Relaxed structures: P42/mnm ZnF2(110) on I-42d AgAlTe2(101)

2 cells of ZnF2(110) on 1 of AgAlTe2(101), with [001] along [010]; the film is strained by +2.7% and +1.2% in the plane and −0.8% along its normal. The learned potential PET-MAD placed the film on the substrate, for up to three pairs of terminations. DFT then relaxed up to 6 Å on each side of the interface, with the rest of the substrate held and the rest of the film rigid, and the same atoms of each slab alone.

The interface (8 Ag, 8 Al, 48 F, 16 Te and 24 Zn atoms), relaxed in r2SCAN+rVV10:
104
Lattice="6.3378 0 0 3.1689 6.7986 0 0 0 56" pbc="T T F"
Te 4.115 3.923 7.277
Ag 6.101 2.425 8.095
Ag 5.958 5.281 8.747
Te 1.749 1.103 9.207
Al 3.259 3.264 9.624
Te 8.097 5.293 10.446
Al 6.354 0.611 11.125
Te 4.763 2.606 11.697
Ag 6.338 4.735 12.528
Te 1.456 0.005 13.229
Ag 3.169 2.074 13.93
Te 7.922 4.203 14.745
Al 3.169 6.212 15.332
Te 4.882 1.482 16.033
Al 6.338 3.551 16.734
Te 4.753 5.56 17.321
Ag 3.169 0.89 18.135
Te 1.456 2.959 18.836
Ag 3.169 5.028 19.537
Te 4.753 0.359 20.352
Al 6.338 2.368 20.939
Te 4.882 4.436 21.64
Al 6.338 6.505 22.341
Te 1.584 1.716 22.928
Ag 3.226 3.809 23.798
Te 7.822 5.905 24.414
Ag 6.466 1.086 25.212
Te 4.856 3.244 25.989
Al 6.338 5.367 26.504
Te 1.716 0.508 27.419
Al 3.166 2.636 27.895
Te 8.247 4.964 28.285
F 4.03 2.279 29.401
F 1.23 2.205 29.905
Zn 7.573 5.312 30.82
F 5.997 6.744 30.928
F 6.036 0.006 30.963
Zn 6.035 2.052 31.033
F 5.839 4.103 30.98
Zn 2.788 2.031 31.084
Zn 4.398 5.519 31.071
F 2.957 4.109 31.218
F 4.446 1.95 32.194
F 1.247 1.985 32.39
F 7.581 5.41 32.911
F 4.452 5.527 33.048
Zn 2.833 5.415 34.247
F 2.892 0.696 34.295
F 5.993 0.68 34.298
Zn 1.272 2.004 34.327
Zn 4.447 2.025 34.267
F 2.878 3.357 34.264
F 6.007 3.354 34.266
Zn 6.045 5.425 34.274
F 4.443 5.414 35.56
F 7.612 5.414 35.56
F 1.274 2.012 36.277
F 4.443 2.012 36.277
Zn 2.859 2.014 37.562
Zn 6.028 2.014 37.562
F 2.86 4.082 37.56
F 6.028 4.082 37.56
Zn 4.443 5.413 37.561
Zn 7.612 5.413 37.561
F 6.027 6.744 37.562
F 9.196 6.744 37.562
F 1.274 2.015 38.846
F 4.443 2.015 38.846
F 4.443 5.411 39.563
F 7.612 5.411 39.563
F 2.859 0.683 40.847
F 6.028 0.683 40.847
Zn 1.274 2.014 40.848
Zn 4.443 2.014 40.848
F 2.858 3.345 40.848
F 6.027 3.345 40.848
Zn 2.859 5.413 40.848
Zn 6.028 5.413 40.848
F 4.443 5.414 42.133
F 7.612 5.414 42.133
F 1.274 2.012 42.85
F 4.443 2.012 42.85
Zn 2.86 2.012 44.097
Zn 6.029 2.012 44.097
F 2.858 4.07 44.125
F 6.027 4.07 44.125
F 6.026 6.755 44.125
F 9.195 6.755 44.125
Zn 4.442 5.412 44.165
Zn 7.611 5.412 44.165
F 1.275 2.012 45.394
F 4.444 2.012 45.394
F 4.444 5.417 46.151
F 7.613 5.417 46.151
Zn 1.277 2.015 47.359
Zn 4.446 2.015 47.359
F 2.86 3.258 47.549
F 6.029 3.258 47.549
F 2.862 0.774 47.554
F 6.031 0.774 47.554
Zn 2.862 5.414 47.565
Zn 6.031 5.414 47.565
F 4.447 5.414 48.68
F 7.616 5.414 48.68

The strained slab of P42/mnm ZnF2(110) alone (48 F and 24 Zn atoms), relaxed in r2SCAN+rVV10:
72
Lattice="6.3378 0 0 3.1689 6.7986 0 0 0 32" pbc="T T F"
F 1.311 2.002 6.537
F 4.479 2.002 6.536
Zn 2.895 2.004 7.644
Zn 6.064 2.004 7.644
F 2.894 4.158 7.659
F 6.063 4.158 7.66
F 6.063 6.649 7.664
F 9.232 6.649 7.663
Zn 4.479 5.403 7.86
Zn 7.648 5.403 7.859
F 1.309 2.004 9.061
F 4.479 2.004 9.061
F 4.478 5.4 9.813
F 7.647 5.4 9.813
Zn 1.309 2.001 11.043
Zn 4.477 2.001 11.043
F 2.893 0.656 11.079
F 6.062 0.657 11.079
F 2.893 3.347 11.081
F 6.062 3.346 11.081
Zn 2.894 5.401 11.111
Zn 6.062 5.4 11.111
F 4.478 5.401 12.355
F 7.647 5.401 12.355
F 1.309 1.999 13.072
F 4.478 1.999 13.072
Zn 2.893 2.001 14.357
Zn 6.062 2.001 14.357
F 2.894 4.069 14.355
F 6.063 4.069 14.355
Zn 4.478 5.4 14.356
Zn 7.647 5.4 14.356
F 6.062 6.731 14.357
F 9.231 6.731 14.357
F 1.309 2.002 15.641
F 4.478 2.002 15.641
F 4.478 5.398 16.358
F 7.647 5.398 16.358
F 2.894 0.67 17.642
F 6.063 0.67 17.642
Zn 1.309 2 17.643
Zn 4.478 2 17.643
F 2.893 3.331 17.643
F 6.062 3.331 17.643
Zn 2.893 5.4 17.643
Zn 6.062 5.4 17.643
F 4.478 5.401 18.928
F 7.647 5.401 18.928
F 1.309 1.999 19.645
F 4.478 1.999 19.645
Zn 2.894 1.999 20.892
Zn 6.063 1.999 20.892
F 2.893 4.056 20.92
F 6.061 4.056 20.92
F 6.061 6.741 20.92
F 9.23 6.741 20.92
Zn 4.476 5.398 20.96
Zn 7.645 5.398 20.96
F 1.31 1.999 22.189
F 4.479 1.999 22.189
F 4.478 5.404 22.946
F 7.647 5.404 22.946
Zn 1.312 2.002 24.154
Zn 4.481 2.002 24.154
F 2.897 0.76 24.349
F 6.066 0.76 24.349
F 2.895 3.245 24.344
F 6.064 3.245 24.344
Zn 2.897 5.4 24.36
Zn 6.066 5.4 24.36
F 4.481 5.401 25.475
F 7.65 5.401 25.475

The interface (8 Ag, 8 Al, 48 F, 16 Te and 24 Zn atoms), relaxed in r2SCAN+rVV10:
104
Lattice="6.3378 0 0 3.1689 6.7986 0 0 0 56" pbc="T T F"
Te 1.656 1.178 7.347
Te 7.972 5.383 8.305
Al 2.753 3.091 8.598
Al 6.342 0.51 9.223
Te 4.884 2.64 9.953
Ag 6.484 4.862 10.601
Te 4.602 6.777 11.373
Ag 3.149 2.061 12.052
Te 7.922 4.203 12.895
Al 3.169 6.212 13.482
Te 4.882 1.482 14.183
Al 6.338 3.551 14.883
Te 4.753 5.56 15.471
Ag 3.169 0.89 16.285
Te 1.456 2.959 16.986
Ag 3.169 5.028 17.687
Te 4.753 0.359 18.502
Al 6.338 2.368 19.089
Te 4.882 4.436 19.79
Al 6.338 6.505 20.491
Te 1.584 1.716 21.078
Ag 3.169 3.845 21.892
Te 7.794 5.913 22.593
Ag 6.338 1.184 23.294
Te 4.8 3.336 24.095
Al 6.358 5.357 24.722
Te 1.71 0.624 25.432
Al 3.204 2.708 26.07
Te 8.09 4.82 26.621
Ag 6.374 0.315 27.591
Ag 6.218 3.733 28.178
Te 4.284 1.955 28.305
F 6.748 5.703 29.708
F 3.616 5.816 29.658
F 1.994 3.647 30.816
F 1.978 1.074 30.904
Zn 3.622 2.362 30.904
Zn 5.186 5.782 30.922
Zn 8.364 5.757 30.883
F 5.251 3.678 31.017
F 5.286 1.034 31.076
Zn 6.785 2.368 31.061
F 3.613 5.71 32.223
F 6.799 5.784 32.239
F 3.607 2.383 32.908
F 6.819 2.407 33.007
F 2.044 0.313 34.22
F 5.216 0.327 34.23
Zn 5.203 2.381 34.234
F 5.21 4.434 34.235
F 8.388 4.444 34.246
Zn 3.629 5.778 34.221
Zn 6.801 5.773 34.224
Zn 2.06 2.38 34.263
F 3.633 2.378 35.511
F 6.802 2.378 35.511
F 3.633 5.774 36.228
F 6.802 5.774 36.228
F 2.049 1.046 37.512
F 5.218 1.046 37.512
Zn 3.633 2.376 37.513
Zn 6.802 2.376 37.513
F 2.048 3.707 37.513
F 5.217 3.707 37.513
Zn 5.217 5.776 37.513
Zn 8.386 5.776 37.513
F 3.633 5.777 38.797
F 6.802 5.777 38.797
F 3.633 2.375 39.514
F 6.802 2.375 39.514
F 2.048 0.308 40.799
F 5.217 0.308 40.799
Zn 2.048 2.377 40.799
Zn 5.217 2.377 40.799
F 5.218 4.445 40.798
F 8.387 4.445 40.798
Zn 3.633 5.776 40.799
Zn 6.802 5.776 40.799
F 3.633 2.378 42.084
F 6.802 2.378 42.084
F 3.633 5.774 42.801
F 6.802 5.774 42.801
Zn 5.218 5.774 44.048
Zn 8.387 5.774 44.048
F 2.047 1.033 44.077
F 5.216 1.033 44.077
Zn 3.631 2.375 44.116
Zn 6.8 2.375 44.116
F 2.047 3.718 44.077
F 5.216 3.718 44.077
F 3.634 5.774 45.345
F 6.802 5.774 45.345
F 3.633 2.381 46.102
F 6.802 2.381 46.102
Zn 3.635 5.777 47.31
Zn 6.804 5.777 47.31
F 2.05 0.222 47.5
F 5.218 0.222 47.5
Zn 2.052 2.377 47.516
Zn 5.221 2.377 47.516
F 5.22 4.536 47.506
F 8.389 4.536 47.506
F 3.636 2.378 48.631
F 6.805 2.378 48.631
